Relaxed surfaces of Cs4Te3S3 (P1)

Miller indices refer to the conventional cell with roughly a = 7.1 Å, b = 8.2 Å, c = 7.0 Å, alpha = 90.0°, beta = 110.0°, gamma = 90.0°. A slab's termination, or an adsorbate's site, needn't be the most stable one. Unless it was free, the lattice is the bulk crystal's, which may come from another functional.

A (010) slab (8 Cs, 6 S and 6 Te atoms), relaxed in r2SCAN+rVV10 with the first 9 atoms held:
20
Lattice="7.0024 0 0 2.4257 6.5631 0 0 0 31.7776" pbc="T T F"
Cs 8.516 5.871 12.585
S 5.211 5.928 13.81
Te 7.457 2.583 13.897
Cs 4.022 2.731 15.317
Te 7.477 5.028 16.46
Cs 1.14 0.407 16.949
S 4.53 0.341 17.926
S 1.918 3.76 17.937
Cs 5.367 3.655 19.236
Te 7.562 5.21 8.264
Cs 1.144 0.739 8.662
S 4.499 0.473 9.673
S 2.028 3.951 9.667
Cs 5.327 3.768 10.875
Te 2.304 1.214 12.346
Te 2.266 1.152 20.64
Cs 8.541 5.769 20.844
S 5.254 5.833 22.019
Te 7.498 2.486 22.316
Cs 4.018 2.723 23.497

A (010) slab (8 Cs, 6 S and 6 Te atoms), relaxed in r2SCAN+rVV10 with the first 8 atoms held:
20
Lattice="7.0024 0 0 2.4257 6.5631 0 0 0 31.5482" pbc="T T F"
Cs 1.14 0.407 12.801
S 4.53 0.341 13.778
S 1.918 3.76 13.789
Cs 5.367 3.655 15.088
Te 2.359 1.107 16.46
Cs 8.578 5.768 16.707
S 5.273 5.826 17.932
Te 7.519 2.48 18.019
Te 2.297 0.893 8.292
Cs 8.355 5.898 8.414
Te 7.497 2.54 9.548
S 5.214 5.788 9.939
Cs 4.041 2.668 11.116
Te 7.466 5.027 12.319
Cs 4.079 2.643 19.395
Te 7.604 4.981 20.586
Cs 1.252 0.334 21.114
S 4.633 0.272 22.061
S 2.014 3.694 22.075
Cs 5.589 3.475 23.211

A (100) slab (8 Cs, 6 S and 6 Te atoms), relaxed in r2SCAN+rVV10 with the first 7 atoms held:
20
Lattice="6.997 0 0 -0.0744 8.2707 0 0 0 28.6422" pbc="T T F"
Cs 3.644 5.306 11.944
Te 2.565 1.637 12.804
S 4.125 0.153 13.884
Cs 0.465 6.916 13.861
Cs 6.128 2.987 14.758
S 2.531 4.293 15.137
Te 4.11 5.746 16.292
Cs 1.822 3.302 8.386
S 5.16 4.187 8.628
Te 6.572 5.711 9.829
Te 2.017 0.095 10.525
Cs 5.55 1.35 10.614
S 0.285 4.278 11.638
Cs 3.115 1.336 17.059
Te 6.515 8.24 17.209
S 4.798 4.239 18.043
Cs 1.184 4.933 18.424
Te 0.284 1.101 19.632
Cs 4.724 6.786 20.472
S 1.267 7.563 20.755

A (001) slab (8 Cs, 6 S and 6 Te atoms), relaxed in r2SCAN+rVV10 with the first 6 atoms held:
20
Lattice="7.0024 0 0 0.0623 8.2708 0 0 0 28.532" pbc="T T F"
Te 2.563 2.49 12.441
S 4.006 3.983 13.691
Cs 0.454 5.283 13.779
Cs 6.111 1.376 14.753
Te 2.606 8.228 14.918
Te 4.448 6.687 16.311
Te 5.345 8.244 8.046
Cs 1.807 1.35 8.335
Te 6.945 6.763 9.727
Cs 5.61 3.026 10.496
S 1.983 3.968 10.607
Cs 3.636 6.938 11.486
S 0.269 8.213 11.623
Cs 3.274 3.034 17.096
S 6.679 4.117 17.058
S 4.961 8.199 18.117
Cs 1.288 7.198 18.305
Te 0.154 2.784 19.005
Cs 4.93 5.376 20.211
S 1.52 4.298 20.253

A (01-1) slab (12 Cs, 9 S and 9 Te atoms), relaxed in r2SCAN+rVV10 with the first 12 atoms held:
30
Lattice="7.0024 0 0 -2.3634 10.6218 0 0 0 30.98" pbc="T T F"
Cs 3.602 3.334 12.57
Cs -0.891 7.432 13.3
S 1.98 0.341 13.524
Cs 3.228 10.161 14.085
Te 2.543 6.419 14.307
Cs 0.391 3.399 15.231
Te 2.501 0.376 15.904
S 3.944 2.322 15.965
Te 4.385 6.067 16.354
S 4.874 8.37 16.867
Cs 1.177 7.452 17.68
Cs 6.049 0.928 18.41
Cs 1.675 3.722 8.486
S 1.765 7.094 8.576
Te 5.162 2.33 8.836
Cs 5.396 6.329 8.88
Cs 0.656 10.069 10.159
Te 2.466 6.957 10.894
S 4.009 8.82 10.919
Te -0.266 1.929 11.087
S 0.166 4.217 11.729
S -0.342 4.406 18.53
Cs 3.275 3.7 19.261
Te 0.088 10.556 19.509
Cs 4.932 7.485 20.315
Te 0.085 4.577 20.892
S 1.533 6.472 21.019
Te 1.959 10.113 21.488
S 5.089 1.738 21.862
Cs 1.536 1.588 22.798

A (1-10) slab (12 Cs, 9 S and 9 Te atoms), relaxed in r2SCAN+rVV10 with the first 10 atoms held:
30
Lattice="6.997 0 0 2.3532 10.6197 0 0 0 30.9483" pbc="T T F"
Cs 1.559 0.171 13.305
Te 4.268 6.986 13.356
Cs 7.814 8.1 14.065
S 4.958 0.962 14.41
Cs 2.892 3.813 15.03
S 6.478 4.983 15.981
Te 4.918 6.817 16.05
Te 6.537 1.39 16.217
S 2.582 9.735 16.687
Cs 5.997 10.232 17.643
Te 4.435 0.358 8.044
Cs 4.133 4.071 8.445
Cs 0.971 1.336 9.02
S 7.494 4.893 9.194
Cs 5.686 7.803 9.885
Te 4.917 0.386 10.788
S 8.87 9.211 10.917
Te 1.976 5.444 11.039
S 2.666 3.191 11.596
Cs 6.099 3.705 12.577
Cs 8.472 6.712 18.365
Te 1.924 2.907 18.459
Cs 5.495 3.916 19.274
S 4.836 7.457 19.531
Cs 2.77 10.32 20.227
S 4.056 0.727 20.991
Te 2.536 2.557 21.121
Te 6.451 8.009 21.245
S 7.348 5.823 21.716
Cs 3.76 5.934 22.58

A (011) slab (12 Cs, 9 S and 9 Te atoms), relaxed in r2SCAN+rVV10 with the first 10 atoms held:
30
Lattice="7.0024 0 0 2.488 10.4946 0 0 0 30.784" pbc="T T F"
Cs 5.716 4.997 13.362
S 2.105 5.726 14.015
Te 2.626 3.416 14.591
Te 5.094 10.386 14.94
Te 6.936 8.312 15.063
Cs 6.173 1.102 15.698
S 4.069 3.8 16.499
Cs 3.727 7.336 16.713
Cs 7.518 4.759 17.382
S 7.424 8.336 17.422
Cs 7.794 9.447 8.167
S 4.274 9.59 9.024
Te 5.117 7.37 9.508
Te 5.224 3.906 9.562
Te 6.961 1.817 10.041
Cs 1.731 5.042 10.586
S 6.636 7.861 11.319
Cs 3.583 0.973 11.491
Cs 2.951 8.765 12.252
S 7.263 1.873 12.425
Cs 3.315 0.949 18.468
S 6.736 1.707 19.216
Te 2.751 9.886 19.778
Te 4.463 4.27 20.097
Te 2.616 6.351 20.171
Cs 6.093 7.495 20.923
S 4.187 10.333 21.681
Cs 1.421 3.346 22.032
Cs 5.118 0.856 22.305
S 5.1 4.249 22.416

A (-111) slab (12 Cs, 9 S and 9 Te atoms), relaxed in r2SCAN+rVV10 with the first 10 atoms held:
30
Lattice="8.0012 0 0 -3.8763 10.0648 0 0 0 29.7844" pbc="T T F"
Cs 4.057 7.319 12.91
Te 4.318 3.568 13.09
Cs -0.057 1.404 13.802
S 6.11 4.404 14.466
Te 2.138 4.435 14.574
Te 0.143 7.348 14.872
S -1.693 8.921 15.177
S 2.008 8.823 15.337
Cs 4.042 1.651 16.287
Cs 4.314 6.554 16.875
Cs 4.289 0.506 8.331
Te 0.572 6.935 8.377
Cs 3.797 4.716 9.319
Te -1.885 7.683 9.367
S 2.116 7.771 10.017
Te 0.037 0.684 10.11
S 1.945 2.101 10.557
S 6.162 2.123 10.7
Cs -0.006 4.967 11.52
Cs 0.095 9.804 12.169
Cs -0.069 4.01 17.529
Te 0.031 0.275 17.924
Cs 0.025 8.255 18.46
S 1.94 1.097 19.133
Te 6 1.125 19.633
Te 4.143 4.173 19.65
S 2.294 5.783 19.675
S -1.931 5.602 20.023
Cs 4.234 8.278 21.02
Cs 0.511 3.426 21.361

A (1-21) slab (16 Cs, 12 S and 12 Te atoms), relaxed in r2SCAN+rVV10 with the first 12 atoms held:
40
Lattice="11.4875 0 0 -0.0007 11.5906 0 0 0 28.3033" pbc="T T F"
Cs 10.616 3.65 11.991
Cs 6.508 9.256 12.107
Cs 4.61 1.694 13.899
Cs 1.182 7.8 13.888
Te 9.023 7.33 14.108
Te 8.33 1.709 14.267
S 9.483 9.691 14.404
S 7.677 4.015 14.514
Te 1.862 4.097 14.474
S 3.927 9.892 14.625
Cs 4.875 6.453 14.846
Cs 0.768 0.468 14.962
Cs 4.949 7.652 8.207
Te 2.114 10.181 8.56
Te 8.787 7.431 8.737
S 3.849 4.449 8.906
S 7.703 9.54 8.866
Cs 1.087 6.624 9.008
Cs 4.676 1.194 9.186
Cs 10.456 10.497 10.761
S 9.734 6.964 10.925
Te 3.229 4.614 11.229
Cs 6.838 5.041 11.167
Te 2.643 10.44 11.276
S 3.787 6.958 11.55
Te 7.665 1.29 11.583
S 1.934 1.125 11.662
Te 7.972 7.019 16.734
Cs 6.904 10.644 16.67
Cs 10.386 4.338 16.791
Te 3.316 10.152 16.939
Te 2.613 4.586 17.081
S 3.66 0.938 17.268
S 2.084 6.902 17.258
S 9.871 0.828 17.358
Cs 10.914 9.048 17.711
Cs 6.538 3.358 17.819
Cs 1.068 1.877 19.5
Te 8.981 1.053 19.59
S 9.338 3.348 20.015

A (110) slab (12 Cs, 9 S and 9 Te atoms), relaxed in r2SCAN+rVV10 with the first 12 atoms held:
30
Lattice="6.997 0 0 -2.5019 10.5029 0 0 0 31.118" pbc="T T F"
Cs -1.888 8.798 12.584
Cs 3.108 2.374 13.362
Te 6.559 1.431 14.286
Te 0.212 4.018 15.061
S 0.177 7.549 15.22
Te 1.756 9.405 15.213
Cs 3.775 6.293 15.741
S 1.772 3.535 16.832
Cs -1.137 10.392 17.267
S 2.445 9.348 17.535
Cs 5.183 2.344 17.756
Cs 0.68 6.423 18.534
Cs 2.86 8.553 8.243
Te -0.631 7.921 9.039
Te 0.165 10.486 9.821
S 2.626 3.427 10.118
Te 4.139 5.294 10.144
Cs 6.212 2.328 10.557
S 1.734 9.94 11.563
Cs 1.179 6.296 12.032
S 4.791 5.342 12.467
Te 4.176 5.515 19.495
Te 1.835 2.955 20.311
S 0.246 1.115 20.376
Te 4.843 8.053 20.403
Cs 1.145 10.318 21.067
S -0.698 7.45 22.225
Cs 5.978 3.681 22.423
S 2.56 2.896 22.618
Cs 2.599 6.321 22.815

A (10-1) slab (12 Cs, 9 S and 9 Te atoms), relaxed in r2SCAN+rVV10 with the first 10 atoms held:
30
Lattice="8.0012 0 0 0.1196 8.2701 0 0 0 31.9754" pbc="T T F"
Cs 7.933 1.255 13.934
Cs 4.042 6.793 14.198
S 2.183 3.864 14.882
S 5.885 3.875 15.069
Te 4.02 2.399 15.529
Te 0.313 6.548 16.222
S 2.104 8.02 16.875
Te 6.133 8.107 16.946
Cs 0.189 2.89 17.626
Cs 3.939 5.177 18.042
Cs 4.121 1.47 8.36
Cs 8.032 6.615 8.434
S 6.227 3.929 9.319
S 1.95 3.915 9.419
Te 0.088 2.407 9.725
Te 4.334 6.532 10.447
S 6.135 8.024 11.059
Te 2.146 8.125 11.115
Cs 4.189 2.908 11.945
Cs 7.971 5.167 12.289
Cs 3.795 1.226 19.637
Cs 0.238 6.894 19.901
S 6.174 3.864 20.501
S 1.85 3.898 20.957
Te 7.974 2.399 21.29
Te 4.026 6.604 22.052
S 5.922 8.081 22.212
Te 1.993 8.21 23.055
Cs 4.295 2.764 23.232
Cs 7.617 5.396 23.44

A (11-1) slab (12 Cs, 9 S and 9 Te atoms), relaxed in r2SCAN+rVV10 with the first 10 atoms held:
30
Lattice="8.0012 0 0 -3.8858 10.0733 0 0 0 29.8901" pbc="T T F"
Cs 0.046 6.225 12.906
Cs 0.199 1.694 13.232
S -1.892 8.76 14.405
Te 2.138 8.872 14.414
Te 4.318 7.178 14.708
S 6.188 4.209 15.137
S 1.889 4.325 15.285
Cs 3.937 1.525 15.846
Te 0.024 3.374 16.504
Cs -0.057 7.09 16.984
Cs 3.78 2.974 8.325
Cs 0.513 8.351 8.723
Te -1.879 5.609 9.419
Te 0.316 3.996 9.915
S 2.155 5.562 9.993
S 2.189 0.897 10.457
S 5.85 1.026 10.544
Cs 4.136 8.362 11.149
Te 4.024 0.097 11.829
Cs 4.124 3.829 12.308
Cs 4.171 9.556 17.539
Cs 4.161 4.924 17.914
S 5.97 1.938 18.897
Te 1.985 2.18 19.34
Te 4.147 0.479 19.522
S 2.18 7.332 19.775
S -2.123 7.668 19.99
Cs -0.292 4.837 20.485
Te 4.032 6.652 21.129
Cs 7.542 0.143 21.411

A (10-2) slab (16 Cs, 12 S and 12 Te atoms), relaxed in r2SCAN+rVV10 with the first 20 atoms held:
40
Lattice="8.271 0 0 -0.1684 13.3087 0 0 0 32.1487" pbc="T T F"
S 3.896 1.347 13.453
Te 8.079 5.947 13.541
Cs 5.118 8.361 13.6
Cs 6.682 12.721 13.62
Te 6.552 3.647 13.838
Te 2.288 13.259 14.839
Cs 2.893 4.317 15.074
Cs 1.201 9.026 15.096
S 8.05 2.332 15.192
S 3.791 11.397 15.219
S 3.843 7.438 16.906
Te 8.027 12.038 16.994
Cs 5.234 1.144 17.053
Cs 6.798 5.504 17.073
Te 6.499 9.739 17.291
Te 2.404 6.042 18.291
Cs 1.317 1.809 18.548
Cs 2.84 10.408 18.527
S 7.997 8.424 18.644
S 3.907 4.18 18.672
Cs 1.165 9.613 8.457
Te -0.117 13.035 9.588
Cs 6.508 6.596 10.196
S 3.847 8.68 10.228
Te 6.544 10.904 10.287
Te 2.327 7.155 11.407
Cs 1.327 2.833 11.703
S 7.966 9.573 11.716
Cs 2.827 11.651 11.662
S 3.828 5.332 11.859
S 4.104 0.205 20.312
Cs 5.161 7.333 20.383
Cs 7.116 11.347 20.554
Te 8.192 5.007 20.674
Te 6.741 2.656 20.817
S 0.061 1.128 21.83
Te 2.633 12.137 21.798
Cs 2.915 3.139 21.875
S 4.195 10.382 22.246
Cs 5.668 0.054 23.582

A (11-2) slab (16 Cs, 12 S and 12 Te atoms), relaxed in r2SCAN+rVV10 with the first 15 atoms held:
40
Lattice="10.7968 0 0 -3.416 11.0758 0 0 0 30.2742" pbc="T T F"
Cs 3.219 9.302 12.549
S 2.558 2.454 12.921
S 9.081 4.181 12.917
S 7.856 1.081 14.539
Te -2.204 10.096 14.547
Te 7.641 3.485 14.756
Cs -0.285 6.812 14.785
Cs 3.997 5.326 15.124
Cs 4.507 0.503 15.432
Te 6.228 8.932 15.42
Cs 0.34 2.548 15.728
S 7.059 6.775 16.1
S 2.785 8.502 16.096
Te 5.713 3.341 17.725
S 1.561 5.402 17.717
Te 10.366 1.307 7.702
Cs -2.097 9.188 8.574
Cs 2.513 8.067 8.712
Te 8.184 0.135 8.877
Cs 2.67 2.64 9.27
S 1.194 10.977 9.818
S 5.577 9.242 10.025
Te 4.034 5.735 11.166
S -0.062 7.881 11.292
Cs 6.129 2.481 11.602
Te -0.296 10.262 11.612
Cs 10.281 1.09 11.822
Te 1.719 4.609 12.222
Cs 7.407 7.164 12.286
Te 1.365 7.8 17.902
Cs 7.544 0.021 18.046
Cs -2.26 9.474 18.229
Te 3.347 2.206 18.594
Cs 9.103 4.678 18.657
Cs 4.753 6.869 18.876
S 0.675 11.015 18.978
S -0.146 1.58 19.25
S 6.455 9.397 20.936
Te 9.424 0.654 21.111
Cs 2.164 0.427 21.719
